Relaxed structures from a DFT study of the aqueous cleavage of the Ga-O bond of [Ga(OH)3-OSi(OH)3]⁻ (a cluster model of a silicate of Ga) by OH⁻; 3 further explicit waters, hydrolysis

They can include metastable forms and fragments. Learned potentials proposed many of the starting structures.

The reactants' complex (1 Ga, 13 H, 11 O and 1 Si atoms, charge -2, singlet), relaxed in B3LYP-D4 in a continuum of water:
26
pbc="F F F"
O 1.259 -0.987 0.71
Si 1.437 -0.223 -0.687
O 1.99 1.335 -0.507
O 2.676 -0.862 -1.609
O 0.076 -0.229 -1.583
Ga -1.672 0.333 -1.413
O -1.805 2.192 -1.236
O -2.365 -0.39 0.173
O -2.649 -0.161 -2.915
O -0.029 2.755 0.759
O 3.352 -1.491 2.196
O -0.844 -2.681 0.666
O -0.573 0.393 2.132
H -0.691 2.646 0.027
H 1.345 1.933 -0.059
H 2.678 -1.825 -1.699
H -1.571 2.646 -2.06
H -3.325 -0.287 0.236
H -2.485 -1.086 -3.15
H -0.232 2.001 1.362
H 3.597 -0.647 2.601
H 2.551 -1.276 1.618
H -1.529 -1.998 0.497
H -0.013 -2.13 0.681
H -1.341 0.159 1.56
H 0.165 -0.123 1.7

The products' complex (1 Ga, 13 H, 11 O and 1 Si atoms, charge -2, singlet), relaxed in B3LYP-D4 in a continuum of water:
26
pbc="F F F"
O 3.996 -1.001 0.59
Si 2.363 -0.721 0.42
O 2.041 0.146 1.794
O 1.649 -2.215 0.548
O 1.956 0.032 -0.923
Ga -1.709 -0.446 1.119
O -0.983 -1.857 0.146
O -2.314 -1.238 2.688
O -3.073 0.272 0.042
O -0.521 0.916 1.6
O -1.776 1.349 -2.108
O -0.082 -0.918 -2.366
O 0.487 2.161 -0.743
H 4.44 -1.402 -0.17
H 1.089 0.441 1.834
H 0.657 -2.172 0.447
H -0.808 -1.59 -0.782
H -2.435 -0.582 3.39
H -3.545 0.982 0.504
H -0.308 1.483 0.83
H -1.001 1.778 -1.681
H -2.297 0.985 -1.346
H -0.693 -0.15 -2.403
H 0.709 -0.578 -1.851
H 1.122 1.367 -0.815
H 1.036 2.957 -0.764
